Relaxed structures: amorphous SiO2/HfO2 with an oxide layer of 50% B and 50% W

Each slab has the added oxide between SiO2 below and HfO2 above. Learned potentials melted, quenched and relaxed it. DFT then relaxed only its middle, for up to 12 steps.

A slab (B4Hf24O114Si24W4), relaxed in r2SCAN:
170
Lattice="10.5 0 0 0 10.5 0 0 0 30" pbc="T T F"
O 3.78 10.468 5.28
O 1.109 0.936 5.359
O 6.567 9.819 5.539
O 9.047 0.356 5.569
O 8.426 7.992 5.697
Si 2.573 0.771 6.04
Si 8.095 9.594 6.071
Si 10.237 1.318 6.194
O 10.096 2.97 6.204
O 6.473 6.124 6.196
Si 5.128 10.182 6.204
O 3.135 2.263 6.378
O 8.878 5.301 6.443
Si 7.968 6.648 6.553
O 5.051 3.951 6.723
O 5.435 1.147 6.886
O 4.681 8.892 7.089
Si 4.541 2.48 7.174
Si 9.962 4.317 7.166
Si 5.628 5.337 7.346
O 0.673 5.413 7.446
O 2.347 10.496 7.475
O 10.433 0.871 7.748
O 8.275 9.634 7.684
O 2.32 7.533 7.864
O 4.578 6.407 7.954
O 7.896 7.128 8.122
Si 3.906 7.888 8.103
Si 0.96 6.769 8.339
O 10.276 7.886 8.327
O 6.603 4.826 8.545
Si 1.273 0.52 8.579
O 9.624 3.639 8.613
Si 8.754 8.41 8.635
O 4.354 2.448 8.781
O 1.799 1.939 9.151
O 2.851 4.42 9.533
O 4.049 8.704 9.496
Si 3.054 2.814 9.653
O 0.998 9.946 9.732
O 1.124 6.287 9.912
O 8.467 8.818 10.125
Si 9.289 3.463 10.173
Si 6.8 5.05 10.165
O 8.405 2.141 10.555
O 8.354 4.742 10.554
Si 2.406 5.562 10.605
O 6.455 6.529 10.731
O 3.489 6.706 10.929
Si 3.773 8.29 11.031
O 0.136 3.279 11.092
O 5.841 4.054 11.057
O 3.227 2.453 11.215
Si 1.082 9.789 11.348
O 2.528 9.122 11.673
Si 8.743 9.05 11.693
O 0.864 0.768 11.935
O 5.142 8.489 11.883
O 10.347 8.888 11.906
O 2.318 4.828 12.042
Si 8.125 1.586 12.073
Si 6.331 7.403 12.097
O 8.175 10.498 12.059
Si 0.366 2.242 12.364
Si 2.894 3.386 12.506
O 7.798 7.991 12.457
O 6.66 2.055 12.576
Si 5.863 3.464 12.577
O 9.372 2.123 13.017
O 4.355 3.439 13.226
O 1.601 2.771 13.294
O 5.921 6.583 13.44
O 6.751 4.375 13.591
B 6.528 5.59 14.134
O 9.076 9.693 14.687
O 2.61 7.448 14.936
O 6.921 5.798 15.445
O 7.416 2.473 15.941
O 4.22 9.428 16.118
B 6.077 2.537 16.242
O 10.144 4.135 16.194
O 5.326 1.418 16.289
W 3.494 7.814 16.334
W 9.487 9.596 16.333
O 0.085 1.048 16.518
O 5.497 3.758 16.579
O 4.649 6.442 16.582
O 0.707 8.947 16.568
Hf 9.03 2.451 17
O 8.771 8.104 17.018
O 2.275 4 17.137
W 6.292 5.439 17.149
O 0.725 6.58 17.094
O 8.413 0.222 17.408
W 0.67 4.792 17.522
Hf 4.214 0.46 17.567
O 2.256 0.833 17.586
B 0.916 0.886 17.644
B 0.981 7.964 17.616
O 7.772 4.487 17.746
O 2.431 7.994 17.834
O 6.871 6.906 18.017
O 10.349 3.365 18.507
O 5.107 5.086 18.8
O 0.212 8.29 18.841
O 4.994 9.655 18.817
O 0.225 0.795 18.866
O 4.614 2.104 18.873
O 8.221 2.21 18.892
Hf 3.424 3.838 18.858
O 9.946 5.661 19.038
Hf 8.673 7.342 19.019
O 1.935 5.218 19.249
Hf 8.555 0.307 19.502
Hf 8.588 4.069 19.712
O 7.742 8.923 19.782
O 2.285 2.801 20.076
O 7.693 5.931 20.187
O 6.938 0.641 20.566
Hf 5.752 9.29 20.567
Hf 0.916 1.667 20.704
Hf 5.527 2.076 20.705
Hf 5.807 5.497 20.707
Hf 0.728 5.788 20.745
O 6.938 3.604 20.762
Hf 0.91 8.893 20.765
O 1.937 0.06 20.919
O 1.971 7.315 21.036
O 5.085 7.365 21.024
O 9.763 0.229 21.127
O 4.439 3.916 21.093
O 10.016 3.872 21.148
O 9.842 7.348 21.087
O 4.579 0.323 21.255
O 0.5 2.059 22.816
O 5.753 2.059 22.822
O 0.503 5.555 22.814
O 5.752 5.561 22.823
O 0.502 9.056 22.816
O 5.755 9.056 22.82
O 3.227 2.062 23.018
O 8.473 2.06 23.01
O 3.225 5.562 23.017
O 8.475 5.563 23.009
O 3.225 9.063 23.018
O 8.477 9.06 23.01
Hf 4.341 0.312 23.309
Hf 9.59 0.312 23.298
Hf 4.341 3.813 23.307
Hf 9.589 3.811 23.296
Hf 4.339 7.314 23.308
Hf 9.591 7.311 23.297
Hf 1.754 2.06 24.402
Hf 7.007 2.058 24.404
Hf 1.753 5.559 24.402
Hf 7.008 5.561 24.404
Hf 1.752 9.06 24.404
Hf 7.009 9.057 24.404
O 0.461 0.31 24.771
O 2.901 0.311 24.833
O 5.715 0.31 24.779
O 8.156 0.309 24.825
O 0.46 3.811 24.77
O 2.901 3.811 24.83
O 5.713 3.813 24.779
O 8.154 3.811 24.822
O 0.459 7.311 24.771
O 2.899 7.311 24.831
O 5.713 7.315 24.778
O 8.156 7.309 24.827

A slab (B4Hf24O114Si24W4), relaxed in r2SCAN:
170
Lattice="10.5 0 0 0 10.5 0 0 0 30" pbc="T T F"
O 0.8 4.905 5.377
O 2.121 7.28 5.361
O 0.813 2.128 5.722
O 10.127 7.461 5.732
O 3.674 9.359 5.666
O 4.831 1.484 5.77
O 3.021 3.514 5.838
Si 0.868 6.426 5.944
O 6.137 9.443 6.001
Si 1.425 3.586 6.125
O 0.05 10.174 6.135
Si 4.831 10.38 6.245
Si 3.241 7.932 6.333
Si 4.372 2.923 6.526
O 5.405 4.219 6.511
O 4.287 6.705 6.517
Si 9.913 8.779 6.685
O 6.742 6.724 6.753
Si 0.687 0.964 6.872
O 8.355 8.876 6.915
Si 6.857 8.357 6.997
Si 5.452 5.758 7.124
O 2.126 0.716 7.615
O 1.055 6.288 7.563
O 1.073 3.748 7.701
O 4.603 10.493 7.837
O 2.691 8.242 7.85
O 10.264 1.556 8.096
O 4.023 2.496 8.069
O 0.096 8.623 8.148
Si 3.498 0.993 8.467
Si 1.317 7.613 8.453
O 6.269 8.581 8.483
O 5.309 5.519 8.731
Si 0.381 2.865 8.855
O 9.561 3.615 9.336
O 8.743 8.212 9.847
Si 7.098 8.367 9.933
O 3.216 0.511 9.982
O 1.456 2.769 10.048
O 7.187 4.459 9.967
O 0.884 7.289 10.008
Si 6.015 5.546 10.149
Si 8.688 4.273 10.479
O 6.712 6.931 10.482
Si 9.835 7.245 10.565
O 9.368 5.72 10.779
O 6.759 9.377 11.181
O 4.966 5.38 11.326
Si 3.01 0.219 11.573
Si 1.959 2.865 11.584
O 8.604 3.277 11.741
O 4.478 8.068 11.696
O 3.387 3.526 11.802
O 2.048 1.373 12.141
O 5.969 3.177 12.127
O 4.48 0.208 12.232
O 9.892 7.733 12.155
O 2.208 9.427 12.203
Si 4.738 4.187 12.371
O 0.891 3.662 12.467
W 5.482 9.102 12.592
Si 7.418 2.972 12.8
O 7.382 1.5 13.424
W 10.292 7.106 13.812
Si 2.314 9.193 13.818
O 4.727 4.718 13.889
O 6.111 7.989 13.889
Si 0.486 3.722 14.018
O 0.046 5.354 14.049
O 7.588 4.018 14.056
O 1.388 7.833 14.172
O 3.815 8.802 14.197
O 9.643 2.918 14.307
O 5.795 10.329 14.403
O 1.577 10.315 14.689
Si 6.446 1.262 14.762
O 9.033 7.582 14.846
B 8.648 3.717 14.898
O 5.398 2.512 15.015
O 1.61 3.4 15.094
Si 5.151 4.1 15.362
W 5.258 8.701 15.725
O 10.078 9.701 15.835
B 0.85 10.1 15.864
O 7.377 1.193 16.054
O 8.84 4.207 16.096
O 3.773 4.465 16.233
O 6.19 4.849 16.345
O 6.904 8.783 16.445
O 4.684 7.22 16.537
O 4.408 9.967 16.608
W 2.161 3.589 16.938
O 3.094 2.009 16.963
Hf 8.851 8.737 17.099
O 1.527 10.237 17.056
O 1.227 5.147 17.172
O 8.793 6.731 17.351
O 1.505 7.868 17.398
Hf 7.921 4.94 17.689
B 1.96 9.088 17.727
O 0.75 2.666 17.927
Hf 7.253 1.31 18.028
Hf 4.52 5.608 18.061
O 5.51 2.349 18.217
O 8.582 10.293 18.329
Hf 3.989 0.802 18.352
O 8.178 3.038 18.507
Hf 0.334 6.513 18.521
O 3.103 4.089 18.629
O 5.822 10.323 18.645
O 2.848 9.388 18.737
B 0.888 1.721 18.915
O 6.206 4.992 18.929
O 9.894 8.343 18.891
O 9.568 5.008 19.103
O 3.966 6.886 19.339
O 2.143 1.417 19.367
O 10.277 1.349 19.655
O 1.375 6.691 20.093
O 7.215 1.482 20.244
Hf 6.089 3.213 20.199
Hf 9.496 3.338 20.218
Hf 9.682 9.837 20.165
O 4.471 1.553 20.333
Hf 2.737 8.117 20.427
Hf 2.821 3.021 20.522
Hf 6.069 10.331 20.598
O 0.936 3.724 20.826
O 4.417 4.124 20.948
O 0.976 9.382 20.91
O 7.869 9.467 20.938
O 7.817 4.03 20.98
O 4.367 9.335 20.987
O 2.645 2.786 22.581
O 6.142 2.788 22.582
O 9.644 2.782 22.584
O 2.644 8.034 22.596
O 6.143 8.035 22.597
O 9.643 8.031 22.595
O 2.645 0.06 22.784
O 6.147 0.06 22.786
O 9.645 0.055 22.789
O 2.644 5.312 22.781
O 6.149 5.312 22.786
O 9.646 5.31 22.782
Hf 0.895 4.198 23.066
Hf 4.395 4.2 23.066
Hf 7.897 4.198 23.07
Hf 0.896 9.446 23.08
Hf 4.395 9.447 23.08
Hf 7.894 9.445 23.082
Hf 2.646 1.536 24.166
Hf 6.146 1.536 24.167
Hf 9.646 1.531 24.168
Hf 2.645 6.779 24.176
Hf 6.147 6.781 24.177
Hf 9.647 6.778 24.176
O 0.898 2.826 24.537
O 4.391 2.828 24.537
O 7.891 2.825 24.539
O 0.896 0.388 24.598
O 4.396 0.389 24.597
O 7.896 0.387 24.602
O 0.895 5.632 24.597
O 4.395 5.633 24.596
O 7.901 5.632 24.6
O 0.895 8.073 24.552
O 4.394 8.073 24.552
O 7.89 8.072 24.553

A slab (B4Hf24O114Si24W4), relaxed in r2SCAN:
170
Lattice="10.5 0 0 0 10.5 0 0 0 30" pbc="T T F"
O 8.537 1.519 5.351
O 7.627 9.33 5.387
O 7.318 6.586 5.453
O 8.149 4.062 5.626
O 9.685 7.836 5.583
O 0.241 3.421 5.693
O 1.026 5.926 5.857
Si 9.214 2.897 6.01
O 5.529 4.662 5.998
Si 8.112 7.9 6.017
Si 7.677 0.293 6.081
O 2.837 4.144 6.245
Si 7.079 5.138 6.187
Si 0.442 7.311 6.436
O 6.146 0.677 6.515
Si 1.261 4.443 6.495
O 1.574 8.473 6.701
Si 4.309 4.074 6.923
O 4.557 2.524 7.236
O 8.451 0.153 7.499
O 9.367 2.627 7.608
O 7.882 7.853 7.638
Si 5.653 1.527 7.834
O 7.405 5.312 7.779
O 10.353 6.924 7.886
O 3.285 7.091 7.999
O 0.984 4.418 8.114
Si 2.449 8.462 8.085
Si 8.473 1.536 8.368
O 7.002 2.208 8.437
O 4.376 4.827 8.358
O 3.362 9.729 8.433
Si 7.291 6.694 8.627
O 5.745 7.101 8.775
Si 4.351 6.326 8.934
O 5.036 0.865 9.164
Si 0.1 7.554 9.39
O 1.472 8.394 9.356
Si 3.55 0.39 9.517
O 2.278 1.447 9.502
Si 0.928 4.671 9.674
O 8.994 0.926 9.8
O 2.485 4.34 9.993
O 8.056 6.459 10.033
O 9.598 8.697 10.019
O 0.415 6.151 10.153
O 3.893 6.362 10.519
O 0.185 3.664 10.724
Si 9.589 10.2 10.711
O 3.287 0.049 11.106
O 0.577 0.134 11.149
Si 1.922 0.987 11.066
Si 3.202 5.057 11.228
Si 7.798 6.117 11.606
O 6.821 4.833 11.713
O 4.356 4.18 11.875
O 1.891 2.206 12.133
Si 1.05 3.594 12.128
O 8.777 10.053 12.106
O 1.978 4.951 12.33
O 7.117 7.397 12.3
O 9.133 5.681 12.428
Si 5.613 4.587 12.773
O 4.472 8.392 12.916
O 7.685 1.509 13.447
O 0.023 3.584 13.363
Si 8.107 10.451 13.51
O 5.443 5.95 13.646
O 5.798 3.304 13.712
Si 9.44 4.719 13.694
W 5.856 7.834 13.694
O 6.848 9.475 13.789
O 2.102 9.788 13.789
O 8.172 3.988 14.336
Si 7.15 2.73 14.365
O 9.139 10.343 14.819
O 10.014 5.684 14.88
O 4.272 0.417 15.192
O 7.747 7.126 15.285
W 2.609 10.277 15.325
O 5.414 7.955 15.524
O 6.863 2.261 15.856
O 1.238 0.804 15.986
B 8.77 10.422 16.131
W 9.184 6.701 16.195
O 0.411 7.557 16.27
O 2.702 8.813 16.432
O 7.452 10.178 16.49
Hf 5.574 1.069 16.765
Hf 6.552 8.384 17.079
O 9.711 0.201 17.158
B 0.542 0.783 17.236
O 4.077 2.106 17.297
O 2.714 6.122 17.304
O 8.743 5.468 17.381
O 8.703 8.121 17.444
W 1.73 7.585 17.556
O 5.183 9.68 17.68
O 1.122 1.187 18.332
O 1.093 9.123 18.628
O 6.16 1.471 18.76
O 0.532 6.792 18.831
O 5.79 7.33 18.755
O 2.721 3.953 19.031
O 5.283 4.067 19.004
O 10.414 3.997 19.132
O 3.101 7.569 19.108
Hf 3.875 5.546 19.226
Hf 9.43 9.199 19.195
O 3.416 0.354 19.334
Hf 3.91 2.319 19.26
O 7.627 10.16 19.293
B 7.236 0.943 19.387
Hf 9.412 5.593 19.433
Hf 4.308 9.135 19.503
O 9.9 0.532 19.997
O 8.466 7.602 19.951
O 7.974 1.942 20.147
Hf 1.551 0.276 20.318
B 9.342 1.677 20.422
O 7.711 5.227 20.392
Hf 6.409 3.698 20.597
Hf 1.278 3.907 20.564
Hf 6.66 7.149 20.649
O 2.259 2.113 20.69
Hf 1.519 7.481 20.735
O 2.542 5.678 20.751
O 5.043 2.335 21.048
O 5.24 5.626 20.991
O 5.496 8.841 21.001
O 0.02 8.907 20.986
O 2.671 9.139 20.964
O 10.133 2.483 21.148
O 0.012 5.713 21.128
O 1.166 0.377 22.748
O 6.412 0.386 22.725
O 1.167 3.87 22.747
O 6.414 3.875 22.726
O 1.165 7.375 22.75
O 6.412 7.379 22.729
O 3.883 0.378 22.928
O 9.139 0.374 22.932
O 3.885 3.877 22.93
O 9.139 3.872 22.934
O 3.883 7.379 22.927
O 9.14 7.375 22.937
Hf 5.002 2.128 23.209
Hf 10.257 2.123 23.229
Hf 5.001 5.628 23.21
Hf 10.254 5.623 23.232
Hf 5 9.13 23.208
Hf 10.255 9.126 23.231
Hf 2.421 0.376 24.33
Hf 7.663 0.377 24.314
Hf 2.421 3.874 24.329
Hf 7.662 3.873 24.315
Hf 2.421 7.376 24.329
Hf 7.662 7.376 24.316
O 1.126 2.128 24.706
O 3.57 2.125 24.746
O 6.37 2.132 24.686
O 8.812 2.122 24.748
O 1.124 5.625 24.706
O 3.569 5.628 24.744
O 6.369 5.63 24.683
O 8.808 5.623 24.747
O 1.126 9.127 24.706
O 3.57 9.126 24.745
O 6.37 9.135 24.679
O 8.81 9.127 24.749

A slab (B4Hf24O114Si24W4), relaxed in r2SCAN:
170
Lattice="10.5 0 0 0 10.5 0 0 0 30" pbc="T T F"
O 0.289 7.352 5.413
O 8.168 8.371 5.412
O 5.524 9.154 5.543
O 7.539 0.433 5.572
O 8.546 5.795 5.621
O 2.95 8.216 5.618
O 7.878 3.098 5.947
Si 9.219 7.242 5.946
Si 7.068 9.426 6.013
O 3.415 0.221 6.274
O 9.895 1.526 6.34
O 10.325 4.081 6.318
Si 1.636 7.568 6.34
Si 4.06 9.236 6.273
Si 8.265 1.59 6.449
Si 8.732 4.411 6.44
O 1.94 2.366 6.467
Si 0.412 2.685 6.883
O 2.099 6.208 7.112
Si 2.875 1.327 7.317
O 1.203 8.597 7.529
O 9.375 7.399 7.563
O 7.112 9.356 7.645
O 4.313 8.902 7.824
O 7.849 1.303 8.027
O 4.19 2.051 7.963
O 8.316 4.594 7.984
Si 10.303 8.498 8.327
O 9.588 9.929 8.277
O 1.874 0.763 8.507
O 0.317 2.795 8.512
O 5.764 4.244 8.513
O 3.12 4.274 8.537
Si 2.657 5.803 8.587
Si 8.041 10.284 8.613
Si 4.426 3.384 8.866
O 3.954 6.67 9.043
Si 7.234 4.468 9.169
Si 4.164 8.239 9.267
Si 0.882 1.647 9.491
O 1.609 5.841 9.831
O 0.211 8.431 9.902
O 2.826 8.75 9.954
O 7.41 5.823 10.064
O 7.539 10.138 10.112
O 7.489 3.231 10.205
O 5.427 8.556 10.217
O 10.139 1.016 10.365
O 4.458 3.016 10.434
O 1.88 2.137 10.661
O 5.194 0.561 10.949
Si 1.515 8.74 10.86
Si 6.172 9.792 10.929
O 9.892 5.691 11.022
Si 0.947 6.005 11.298
Si 8.343 5.93 11.402
Si 4.772 1.975 11.62
O 1.733 10.126 11.661
Si 7.48 3.157 11.833
O 1.378 7.477 11.872
Si 9.755 0.996 11.975
Si 1.979 1.207 12.002
O 8.261 7.429 11.988
O 8.579 2.059 12.287
O 7.826 4.674 12.343
O 6.039 2.632 12.409
O 6.715 9.459 12.407
O 9.318 9.975 12.375
O 3.456 1.632 12.552
O 1.434 5.037 12.553
Si 8.191 8.865 12.742
O 0.586 1.497 12.81
B 0.803 5.038 13.755
O 10.047 5.61 13.867
O 8.298 8.516 14.319
O 2.705 9.558 14.579
O 5.706 8.263 14.841
O 1.352 4.469 14.911
B 9.239 5.465 14.982
O 7.993 6.026 15.027
O 10.37 2.568 15.538
O 2.865 6.772 15.53
W 7.146 7.649 15.525
O 9.13 0.131 15.74
B 0.349 3.891 15.891
O 9.699 4.762 16.046
W 2.767 8.556 15.952
O 5.973 6.429 16.61
W 9.635 1.399 16.735
Hf 2.668 5.199 16.783
O 1.226 8.681 16.869
O 7.725 8.525 17.005
O 7.997 2.349 17.057
O 1.148 3.833 17.105
O 4.018 9.073 17.142
O 4.095 3.865 17.313
O 0.697 0.763 17.5
B 5.302 6.797 17.697
O 4.037 6.365 18.073
O 1.773 5.722 18.503
O 5.835 2.415 18.622
Hf 7.878 3.556 18.603
O 9.18 0.078 18.656
O 9.754 2.605 18.693
O 5.897 7.644 18.65
Hf 0.77 9.585 18.685
O 2.708 0.173 18.94
O 9.336 5.074 18.901
O 6.14 4.844 18.963
Hf 7.8 9.074 18.971
O 6.036 10.172 18.98
W 4.588 3.682 19.064
Hf 0.684 4.012 19.13
O 9.825 8.121 19.247
Hf 4.164 9.171 19.241
O 2.681 3.279 19.298
O 2.2 8.27 19.506
Hf 2.664 6.501 20.198
Hf 6.107 1.128 20.348
Hf 9.544 1.297 20.342
O 7.765 2.437 20.272
Hf 9.36 6.468 20.349
Hf 2.53 1.479 20.408
Hf 6.054 6.422 20.376
O 7.653 7.69 20.444
O 4.456 2.439 20.583
O 0.736 2.543 20.648
O 4.256 5.05 20.594
O 4.363 7.635 20.643
O 0.696 10.478 20.669
O 0.777 5.472 20.769
O 7.835 10.427 20.833
O 7.749 5.242 20.9
O 4.309 10.453 20.871
O 2.531 1.106 22.47
O 6.027 1.103 22.468
O 9.53 1.101 22.468
O 2.523 6.354 22.464
O 6.03 6.352 22.466
O 9.532 6.351 22.466
O 2.529 3.828 22.659
O 6.03 3.826 22.66
O 9.53 3.823 22.655
O 2.53 9.08 22.66
O 6.029 9.076 22.658
O 9.53 9.076 22.657
Hf 0.778 4.946 22.948
Hf 4.279 4.944 22.947
Hf 7.781 4.943 22.948
Hf 0.78 10.196 22.951
Hf 4.28 10.197 22.952
Hf 7.78 10.194 22.95
Hf 2.528 7.608 24.048
Hf 6.029 7.609 24.048
Hf 9.53 7.608 24.049
Hf 2.529 2.361 24.052
Hf 6.029 2.358 24.051
Hf 9.53 2.359 24.05
O 0.78 1.068 24.423
O 4.28 1.069 24.424
O 7.779 1.067 24.42
O 0.779 6.317 24.422
O 4.275 6.319 24.415
O 7.781 6.317 24.418
O 0.777 3.51 24.477
O 4.279 3.51 24.477
O 7.781 3.509 24.478
O 0.778 8.759 24.478
O 4.28 8.759 24.477
O 7.779 8.758 24.477

A slab (B4Hf24O114Si24W4), relaxed in r2SCAN:
170
Lattice="10.5 0 0 0 10.5 0 0 0 30" pbc="T T F"
O 8.62 4.161 5.336
O 5.714 4.137 5.528
O 0.747 5.16 5.493
O 2.702 7.331 5.621
O 5.277 7.773 5.807
O 7.341 6.293 5.945
O 3.892 2.138 5.955
Si 7.195 4.681 6.006
O 3.81 9.864 6.133
Si 10.064 4.243 6.155
O 3.202 4.806 6.244
Si 2.022 5.938 6.21
Si 4.367 3.67 6.378
Si 3.845 8.242 6.375
O 0.061 2.708 6.504
O 7.486 8.92 6.593
Si 6.628 7.547 6.661
O 9.301 0.423 6.774
Si 3.911 0.792 6.913
Si 8.727 9.537 7.425
O 7.202 4.192 7.544
O 9.757 8.275 7.507
Si 9.943 1.676 7.628
O 9.688 4.899 7.606
O 1.394 6.51 7.593
O 2.667 0.768 7.924
O 5.21 1.019 7.909
O 4.679 3.568 7.968
O 3.847 7.892 7.979
O 6.277 7.185 8.228
Si 0.535 7.675 8.313
Si 8.517 4.153 8.463
O 8.979 2.593 8.58
O 1.433 8.998 8.557
O 0.371 0.977 8.76
Si 5.148 2.332 8.896
O 8.257 10.079 8.875
Si 1.675 0.043 8.961
Si 4.896 7.31 9.086
O 6.546 2.588 9.68
O 10.485 7.082 9.712
O 8.273 4.998 9.768
O 4.268 5.962 9.764
O 4.048 2.242 10.076
O 5.032 8.374 10.3
O 2.293 0.096 10.426
Si 8.4 9.974 10.518
O 1.818 5.705 10.957
Si 3.422 5.698 11.147
O 7.844 8.558 11.12
O 9.936 9.975 11.081
O 7.657 0.762 11.189
Si 7.029 2.255 11.207
Si 0.439 6.527 11.159
Si 8.363 4.96 11.363
Si 4.176 2.691 11.631
O 8.046 3.411 11.76
O 3.856 4.272 11.782
O 9.839 5.493 11.772
O 7.258 6.035 11.868
Si 4.595 8.312 11.872
Si 2.7 0.226 11.973
O 5.688 2.344 12.127
O 3.712 6.973 12.11
O 0.581 7.818 12.14
Si 7.335 7.593 12.331
O 3.896 9.689 12.282
O 3.126 1.73 12.404
Si 0.153 9.366 12.418
O 5.899 8.146 12.791
O 1.418 10.277 12.816
O 8.215 7.608 13.671
O 9.773 9.503 13.765
O 7.874 10.449 15.145
W 8.873 8.595 15.159
O 10.259 1.52 15.437
O 10.266 7.522 15.566
O 1.718 10.163 16.021
O 6.749 5.611 16.059
B 6.372 6.896 16.119
O 7.422 7.862 16.078
O 7.945 2.73 16.227
O 3.45 5.594 16.195
O 5.096 7.389 16.284
W 8.541 1.044 16.408
O 2.206 2.651 16.42
B 3.804 6.884 16.395
W 1.139 1.242 16.614
O 9.632 9.611 16.663
O 2.785 7.754 16.754
Hf 0.99 8.369 17.037
O 5.045 3.491 17.062
Hf 6.81 4.096 17.373
Hf 3.292 4.164 17.547
O 7.417 0.656 17.748
O 10.031 1.353 17.786
O 0.273 6.581 18.049
O 1.821 0.767 18.36
O 6.537 5.596 18.714
O 1.181 4.196 18.997
O 3.704 5.515 18.96
O 9.081 4.374 19.081
O 1.086 8.946 19.067
O 3.591 2.824 19.226
O 6.735 2.906 19.212
B 7.147 6.515 19.419
O 8.668 9.713 19.425
W 10.415 5.605 19.482
O 8.515 6.745 19.489
Hf 10.489 0.334 19.586
O 5.098 10.435 19.602
Hf 7.134 0.727 19.792
Hf 3.256 0.898 19.868
B 3.235 5.94 20.181
O 6.538 7.502 20.224
O 8.997 1.583 20.269
O 1.765 6.161 20.294
O 1.267 1.547 20.595
O 3.658 7.289 20.661
Hf 5.222 3.324 20.794
Hf 1.851 3.417 20.813
Hf 8.35 3.401 20.789
Hf 8.605 8.366 20.821
O 10.29 7.085 20.911
Hf 1.599 8.139 20.887
Hf 5.071 8.763 20.851
O 3.495 4.782 21.24
O 3.176 9.743 21.217
O 10.37 4.353 21.255
O 6.797 4.628 21.341
O 10.428 9.631 21.319
O 6.919 9.735 21.342
O 6.657 1.967 21.364
O 3.611 2.076 21.436
O 1.617 3.409 22.958
O 5.115 3.415 22.956
O 8.624 3.409 22.958
O 1.62 8.659 22.966
O 5.119 8.663 22.963
O 8.628 8.658 22.966
O 1.616 0.686 23.161
O 5.117 0.689 23.155
O 8.62 0.685 23.16
O 1.619 5.937 23.159
O 5.12 5.941 23.151
O 8.621 5.938 23.155
Hf 3.369 4.827 23.439
Hf 6.869 4.828 23.439
Hf 10.37 4.824 23.444
Hf 3.366 10.075 23.448
Hf 6.868 10.076 23.447
Hf 10.37 10.073 23.452
Hf 1.617 2.164 24.546
Hf 5.117 2.164 24.54
Hf 8.618 2.162 24.544
Hf 5.121 7.411 24.545
Hf 8.623 7.409 24.549
Hf 1.62 7.41 24.55
O 3.366 3.459 24.914
O 6.866 3.458 24.91
O 10.367 3.458 24.919
O 3.368 8.707 24.922
O 6.871 8.707 24.919
O 10.373 8.705 24.928
O 3.368 1.018 24.97
O 6.866 1.018 24.968
O 10.366 1.016 24.974
O 3.373 6.264 24.967
O 6.87 6.265 24.966
O 10.369 6.263 24.971
